Relaxed structures: bilayer Ni2PTe2

The layers stand free in vacuum.

One layer alone (Ni2PTe2), relaxed in r2SCAN+rVV10:
5
Lattice="3.5758 0 0 -1.7879 3.0968 0 0 0 29.16" pbc="T T F"
Te 0 2.065 16.354
Ni 0 0 17.801
P 1.788 1.032 18.975
Ni 0 0 20.152
Te 0 2.065 21.599
